Relaxed surfaces of Y4Zr3O12 (P-1)

Miller indices refer to the conventional cell with roughly a = 6.3 Å, b = 6.4 Å, c = 6.5 Å, alpha = 99.8°, beta = 98.9°, gamma = 99.4°. A slab's termination, or an adsorbate's site, needn't be the most stable one. Unless it was free, the lattice is the bulk crystal's, which may come from another functional.

A (01-2) slab (48 O, 16 Y and 12 Zr atoms), relaxed in r2SCAN:
76
Lattice="6.3177 0 0 3.0931 12.9238 0 0 0 26.528" pbc="T T F"
O 4.003 7.545 7.717
O 7.137 5.524 7.835
O 4.371 3.605 7.948
O 7.427 9.063 8.018
O 4.372 0.284 8.126
O 0.647 2.026 8.253
Y 3.117 5.55 8.366
Y 2.938 1.953 8.564
Y 6.098 7.451 8.72
Y 6.616 11.05 8.726
Zr 6.244 0.127 8.827
Zr 6.222 3.997 8.759
Zr 2.989 8.919 8.822
O 8.919 11.056 8.816
O 5.05 12.69 9.162
O 4.954 9.451 9.344
O 2.112 3.954 9.576
O 5.051 5.625 9.596
O 2.348 7.17 9.75
O 3.242 1.874 10.714
O 6.038 0.172 10.84
O 6.211 3.522 10.856
O 6.589 11.035 10.958
O 6.369 7.712 11.124
O 2.669 9.459 11.22
Y 2.188 0.048 11.423
Zr 2.007 3.535 11.542
Y 4.967 9.35 11.588
Y 5.416 5.564 11.773
Zr 1.981 7.417 11.764
Zr 8.366 11.403 11.913
Y 5.121 1.997 12.009
O 1.392 5.476 12.06
O 3.986 7.253 12.305
O 3.837 3.906 12.429
O 1.269 1.827 12.619
O 4.131 11.446 12.604
O 4.075 0.061 12.704
O 5.238 9.374 13.824
O 8.043 7.608 13.909
O 8.275 10.913 13.924
O 5.476 5.53 14.099
O 5.327 2.182 14.223
O 1.603 3.959 14.468
Y 4.191 7.439 14.519
Zr 4.04 10.956 14.615
Zr 1.015 2.018 14.764
Y 3.896 3.871 14.755
Y 4.346 0.085 14.94
Zr 7.306 5.9 14.986
Y 7.125 9.387 15.105
O 3.419 12.9 15.308
O 2.944 1.723 15.404
O 5.816 11.324 15.57
O 3.102 5.913 15.672
O 3.274 9.263 15.688
O 6.071 7.562 15.814
O 0.647 2.265 16.778
O 4.262 3.81 16.932
O 7.201 5.481 16.952
O 7.452 12.908 17.184
O 7.356 9.669 17.366
Zr 6.323 0.516 17.706
Zr 3.069 9.308 17.701
O 3.487 11.303 17.712
Y 3.215 1.984 17.808
Zr 3.091 5.438 17.769
Y 5.79 11.309 17.802
Y 6.375 7.482 17.964
Y 6.196 3.885 18.162
O 2.349 7.409 18.275
O 4.941 9.151 18.402
O 1.885 0.372 18.51
O 4.942 5.83 18.58
O 2.176 3.911 18.693
O 5.31 1.89 18.811

A (111) slab (48 O, 16 Y and 12 Zr atoms), relaxed in r2SCAN:
76
Lattice="9.6918 0 0 4.702 8.5402 0 0 0 26.9646" pbc="T T F"
O 6.094 4.481 7.99
O 2.894 3.698 8.064
O 5.633 1.233 8.173
O 13.091 7.144 8.274
O 6.622 8.483 8.291
O 8.773 1.9 8.413
Zr 7.445 0.394 8.748
Y 1.428 2.054 8.785
Zr 4.785 3.142 8.817
Y 5.563 6.575 8.774
Y 8.014 3.992 9.125
Y 8.697 8.234 9.104
Zr 11.94 5.481 9.195
O 10.318 4.175 9.419
O 10.743 7.315 9.362
O 7.655 6.18 9.565
O 3.568 1.736 9.876
O 4.127 4.967 9.929
O 6.359 2.986 10.25
O 7.89 0.422 10.719
O 1.106 1.747 10.97
O 5.538 7.123 11.059
O 11.586 5.682 11.266
O 8.317 4.401 11.415
O 8.687 7.841 11.403
Zr 7.374 6.257 11.67
Y 10.403 3.802 11.809
Y 10.994 7.788 11.791
Zr 9.65 0.334 11.978
Y 3.262 1.365 12.078
Y 3.95 5.423 12.144
Zr 6.914 2.903 12.234
O 5.595 1.342 12.486
O 6.011 4.775 12.537
O 2.828 3.468 12.6
O 8.798 2.102 12.871
O 13.174 7.501 12.951
O 1.567 0.219 13.251
O 7.933 6.231 13.714
O 10.72 7.488 14.013
O 10.394 4.347 14.094
O 3.49 1.674 14.428
O 6.673 2.981 14.365
O 3.906 5.107 14.478
Zr 2.587 3.547 14.731
Y 5.551 1.026 14.82
Y 6.239 5.084 14.887
Zr 9.543 6.116 14.987
Y 8.789 2.647 15.156
Y 12.9 7.202 15.173
Zr 2.127 0.192 15.294
O 1.183 2.048 15.55
O 5.515 7.148 15.562
O 7.607 0.767 15.699
O 8.665 7.866 15.905
O 8.395 4.702 15.995
O 11.302 6.028 16.246
O 3.141 3.464 16.715
O 5.373 1.483 17.036
O 5.932 4.714 17.089
O 1.845 0.269 17.4
O 8.874 2.274 17.546
O 13.151 7.675 17.603
Zr 7.252 0.968 17.77
Y 1.487 2.457 17.839
Y 5.506 6.755 17.86
Zr 4.715 3.307 18.148
Y 8.073 4.395 18.18
Zr 11.747 6.055 18.217
Y 8.639 8.415 18.191
O 10.42 4.549 18.552
O 7.58 6.506 18.674
O 10.803 7.846 18.691
O 3.867 5.216 18.791
O 6.606 2.752 18.9
O 3.407 1.968 18.975

A (1-20) slab (48 O, 16 Y and 12 Zr atoms), relaxed in r2SCAN:
76
Lattice="6.5521 0 0 2.9555 12.8302 0 0 0 26.2971" pbc="T T F"
O 5.163 12.607 7.688
O 5.23 9.145 7.863
O 1.691 7.331 8.046
O 8.271 11.348 7.971
O 5.343 1.503 8.062
O 5.449 5.753 8.136
Y 3.924 7.395 8.524
Zr 4.271 10.868 8.53
Zr 4.079 0.005 8.647
Y 7.433 9.411 8.637
Y 4.595 3.55 8.747
Y 0.897 1.427 8.796
Zr 7.355 5.635 8.81
O 6.873 3.647 9.048
O 2.996 1.921 9.232
O 2.926 5.201 9.38
O 3.081 9.401 9.437
O 6.046 11.015 9.573
O 3.613 12.292 9.888
O 7.069 5.943 10.731
O 4.352 7.219 10.67
O 4.536 0.224 10.831
O 4.518 3.567 10.921
O 7.291 8.825 10.892
O 0.724 1.856 11.114
Zr 3.384 5.395 11.427
Y 3.008 1.869 11.487
Zr 6.494 0.001 11.698
Y 6.576 3.902 11.677
Y 2.923 8.926 11.651
Y 6.506 10.942 11.724
Zr 6.077 7.469 11.844
O 8.722 10.985 12.214
O 5.035 9.249 12.292
O 2.208 3.966 12.365
O 4.997 12.591 12.435
O 5.123 5.589 12.587
O 2.464 6.873 12.589
O 6.112 0.474 13.708
O 3.453 1.758 13.71
O 6.368 3.381 13.932
O 6.535 7.586 13.862
O 6.497 10.928 14.005
O 2.81 9.192 14.083
Zr 5.455 12.708 14.453
Y 2.001 3.445 14.621
Zr 2.082 7.346 14.599
Y 5.026 9.234 14.573
Y 8.609 11.251 14.646
Y 5.568 5.477 14.81
Zr 5.192 1.952 14.87
O 1.3 5.491 15.183
O 4.058 3.78 15.376
O 4.241 11.352 15.405
O 4.04 7.123 15.466
O 4.224 0.128 15.627
O 1.508 1.404 15.566
O 7.919 7.885 16.409
O 5.486 9.162 16.724
O 5.651 2.145 16.917
O 8.451 10.776 16.86
O 5.58 5.426 17.065
O 1.703 3.7 17.249
Zr 1.221 1.712 17.487
Y 3.982 3.796 17.55
Y 7.679 5.92 17.501
Zr 4.498 7.342 17.65
Y 4.099 10.766 17.66
Zr 7.261 9.309 17.767
Y 7.608 12.782 17.773
O 3.128 1.594 18.161
O 3.234 5.844 18.235
O 0.333 0.015 18.251
O 3.26 8.829 18.326
O 6.302 11.032 18.434
O 6.369 7.57 18.609

A (20-1) slab (48 O, 16 Y and 12 Zr atoms), relaxed in r2SCAN:
76
Lattice="6.3701 0 0 3.0663 13.2782 0 0 0 26.3302" pbc="T T F"
O 0.141 0.026 7.754
O 3.223 1.856 7.792
O 6.256 11.259 7.893
O 6.462 3.689 8.024
O 5.904 8.432 8.216
O 3.055 9.426 8.227
Y 7.38 13.256 8.347
Y 1.183 1.781 8.689
Zr 7.407 9.802 8.67
Y 4.11 11.571 8.666
Y 4.376 3.398 8.796
Zr 4.168 7.696 8.772
Zr 7.195 5.318 8.971
O 2.157 6.876 8.999
O 5.119 5.774 9.157
O 2.336 3.994 9.446
O 8.294 11.552 9.538
O 2.254 0.028 9.736
O 5.251 1.555 9.655
O 7.215 9.336 10.637
O 4.238 7.842 10.717
O 4.287 11.111 10.902
O 7.181 5.37 11.012
O 0.962 2.412 11.201
O 4.385 3.695 11.236
Y 1.954 7.506 11.413
Zr 2.305 3.894 11.588
Zr 5.408 1.78 11.668
Y 5.112 5.879 11.668
Y 8.519 11.085 11.681
Zr 5.099 12.953 11.713
Y 5.28 9.49 11.98
O 9.388 13.201 12.13
O 3.424 1.208 12.159
O 3.025 5.812 12.417
O 6.452 11.493 12.368
O 2.921 9.125 12.603
O 6.366 7.587 12.681
O 2.085 3.613 13.649
O 5.53 2.075 13.728
O 5.426 5.388 13.913
O 5.065 12.985 13.962
O 5.027 9.993 14.172
O 8.499 11.277 14.2
Y 3.171 1.71 14.35
Y 6.302 0.115 14.649
Zr 6.418 11.525 14.617
Y 3.339 5.322 14.662
Zr 6.146 7.306 14.742
Zr 3.043 9.42 14.662
Y 6.497 3.694 14.917
O 4.066 7.505 15.094
O 7.489 8.788 15.129
O 7.64 5.83 15.318
O 4.164 0.089 15.428
O 4.213 3.358 15.613
O 1.236 1.864 15.693
O 6.197 11.172 16.594
O 3.2 9.645 16.675
O 3.223 12.926 16.793
O 6.115 7.206 16.884
O 3.332 5.426 17.173
O 6.294 4.324 17.331
Zr 7.626 5.882 17.359
Y 4.075 7.802 17.534
Zr 4.283 3.504 17.558
Y 7.268 9.42 17.642
Zr 1.044 1.398 17.66
Y 7.407 12.908 17.665
Y 4.137 11.222 17.983
O 5.395 1.774 18.103
O 2.547 2.768 18.114
O 1.989 7.511 18.307
O 5.261 13.22 18.437
O 5.228 9.344 18.538
O 8.31 11.174 18.576
